Relaxed structures: I4/m Zr5Te4(100) on Pm-3m MgPd(110)

2 cells of Zr5Te4(100) on 6 of MgPd(110), with [001] along [1-12]; the film is strained by +0.8% and −0.5% in the plane and −0.1% along its normal. The learned potential PET-MAD placed the film on the substrate, for up to three pairs of terminations. DFT then relaxed up to 6 Å on each side of the interface, with the rest of the substrate held and the rest of the film rigid, and the same atoms of each slab alone.

The interface (36 Mg, 36 Pd, 24 Te and 30 Zr atoms), relaxed in r2SCAN+rVV10:
126
Lattice="6.2844 4.4437 0 -6.2844 8.8875 0 0 0 43.2" pbc="T T F"
Mg -0.001 2.223 6.719
Mg 3.142 2.223 6.719
Mg -3.143 6.667 6.719
Mg -0.001 6.667 6.719
Mg 3.142 6.667 6.719
Mg -0.001 11.111 6.719
Pd -1.571 4.445 6.948
Pd 1.571 4.445 6.948
Pd 4.714 4.445 6.948
Pd -4.713 8.888 6.948
Pd -1.571 8.888 6.948
Pd 1.571 8.888 6.948
Pd -1.571 2.221 9.009
Pd 1.571 2.221 9.009
Mg 0 4.442 9.045
Mg 3.142 4.442 9.045
Pd -4.713 6.665 9.009
Pd -1.571 6.665 9.009
Pd 1.571 6.665 9.009
Mg -3.142 8.886 9.045
Mg 0 8.886 9.045
Mg 3.142 8.886 9.045
Pd -1.571 11.108 9.009
Mg 0 13.33 9.045
Mg 0 2.222 11.229
Mg 3.142 2.222 11.229
Pd -1.571 4.444 11.229
Pd 1.571 4.444 11.229
Pd 4.713 4.444 11.229
Mg -3.142 6.666 11.229
Mg 0 6.666 11.229
Mg 3.142 6.666 11.229
Pd -4.713 8.888 11.229
Pd -1.571 8.887 11.229
Pd 1.571 8.887 11.229
Mg 0 11.109 11.229
Pd -1.557 2.229 13.403
Pd 1.594 2.227 13.44
Mg 0.018 4.442 13.419
Mg 3.179 4.441 13.448
Pd -1.593 6.657 13.422
Pd 1.573 6.662 13.406
Mg 3.116 8.889 13.431
Mg -6.264 8.883 13.487
Mg -3.151 8.885 13.494
Mg -0.037 8.89 13.463
Pd -1.566 11.121 13.48
Pd 1.542 11.092 13.458
Mg 0.048 2.2 15.619
Pd -1.566 4.441 15.57
Pd 1.606 4.457 15.63
Mg -0.04 6.68 15.584
Mg 3.157 6.66 15.583
Pd 1.54 8.876 15.646
Pd 4.732 4.422 15.703
Mg -3.177 6.679 15.656
Pd -1.592 8.898 15.736
Mg -3.156 11.085 15.716
Mg 0.01 11.1 15.747
Pd -4.712 8.862 15.784
Mg -0.006 4.449 17.716
Pd 4.741 6.464 17.674
Pd 1.537 6.83 17.667
Mg -3.097 4.529 17.777
Pd -1.578 6.754 17.801
Pd 1.508 2.146 17.903
Mg 3.135 4.292 17.95
Pd -4.649 6.64 17.93
Pd -1.587 11.076 17.855
Mg -0.011 8.96 18.082
Mg 0.007 13.209 18.134
Mg -3.152 8.9 18.157
Te -1.542 3.261 19.932
Te 1.519 5.626 19.946
Zr -1.343 6.093 20.408
Zr 2.057 8.384 20.652
Zr 0.987 3.181 21.256
Zr 3.914 5.423 21.45
Te -0.532 8.457 22.042
Te -3.668 6.324 22.147
Zr -1.877 3.813 22.773
Zr 1.207 5.986 22.789
Te -0.088 1.257 23.231
Te 3.019 3.436 23.295
Zr -1.505 6.591 24.146
Zr 1.595 8.794 24.132
Zr 0.501 3.683 24.776
Zr 3.678 5.907 24.767
Te -3.126 8.842 25.07
Te 0.015 11.058 25.062
Te -2.226 4.243 25.772
Te 0.916 6.465 25.772
Zr 0.445 0.443 26.04
Zr 3.587 2.665 26.04
Zr -3.838 6.523 26.689
Zr -0.696 8.744 26.689
Te 1.072 2.89 27.529
Te 4.214 5.112 27.529
Zr -3.459 9.318 28.108
Zr -0.317 11.54 28.108
Te -1.708 6.85 28.686
Te 1.435 9.072 28.686
Zr 0.055 1.008 29.534
Zr 3.197 3.23 29.534
Zr -4.222 7.079 30.178
Zr -1.079 9.3 30.178
Te -1.554 3.277 30.444
Te 1.588 5.498 30.444
Te -3.797 9.793 31.143
Te -0.655 12.015 31.143
Zr -1.142 6.035 31.452
Zr 2 8.257 31.452
Zr 0.889 3.158 32.109
Zr 4.031 5.38 32.109
Te -3.69 6.303 32.95
Te -0.548 8.525 32.95
Zr -1.897 3.763 33.453
Zr 1.245 5.985 33.453
Te -0.141 1.282 34.148
Te 3.001 3.504 34.148
Zr -1.423 6.428 34.764
Zr 1.719 8.649 34.764
Zr 0.399 3.85 35.405
Zr 3.541 6.072 35.405
Te -2.249 4.263 36.544
Te 0.893 6.485 36.544

The strained slab of I4/m Zr5Te4(100) alone (24 Te and 30 Zr atoms), relaxed in r2SCAN+rVV10:
54
Lattice="6.2844 4.4437 0 -6.2844 8.8875 0 0 0 30.24" pbc="T T F"
Te -1.544 3.26 6.703
Te 1.599 5.48 6.703
Zr -1.041 5.885 7.829
Zr 2.099 8.105 7.828
Zr 0.788 3.293 8.464
Zr 3.931 5.516 8.464
Te -3.641 6.227 9.114
Te -0.499 8.45 9.115
Zr -1.879 3.734 9.765
Zr 1.264 5.956 9.765
Te -0.101 1.218 10.284
Te 3.042 3.44 10.284
Zr -1.536 6.585 11.157
Zr 1.607 8.807 11.158
Zr 0.517 3.677 11.776
Zr 3.659 5.899 11.775
Te -3.128 8.829 12.087
Te 0.015 11.051 12.087
Te -2.228 4.234 12.785
Te 0.914 6.456 12.785
Zr 0.442 0.434 13.052
Zr 3.584 2.656 13.052
Zr -3.841 6.514 13.702
Zr -0.698 8.736 13.702
Te 1.069 2.881 14.542
Te 4.212 5.103 14.542
Zr -3.462 9.309 15.12
Zr -0.32 11.531 15.12
Te -1.71 6.841 15.699
Te 1.432 9.063 15.699
Zr 0.052 0.999 16.547
Zr 3.195 3.221 16.547
Zr -4.224 7.07 17.191
Zr -1.082 9.292 17.191
Te -1.557 3.268 17.457
Te 1.585 5.49 17.457
Te -3.8 9.784 18.155
Te -0.657 12.006 18.155
Zr -1.145 6.026 18.464
Zr 1.997 8.248 18.464
Zr 0.886 3.149 19.121
Zr 4.028 5.371 19.121
Te -3.693 6.294 19.962
Te -0.55 8.516 19.962
Zr -1.9 3.755 20.465
Zr 1.242 5.976 20.465
Te -0.144 1.273 21.16
Te 2.999 3.495 21.16
Zr -1.426 6.419 21.777
Zr 1.717 8.641 21.777
Zr 0.396 3.841 22.418
Zr 3.538 6.063 22.418
Te -2.252 4.254 23.557
Te 0.89 6.476 23.557
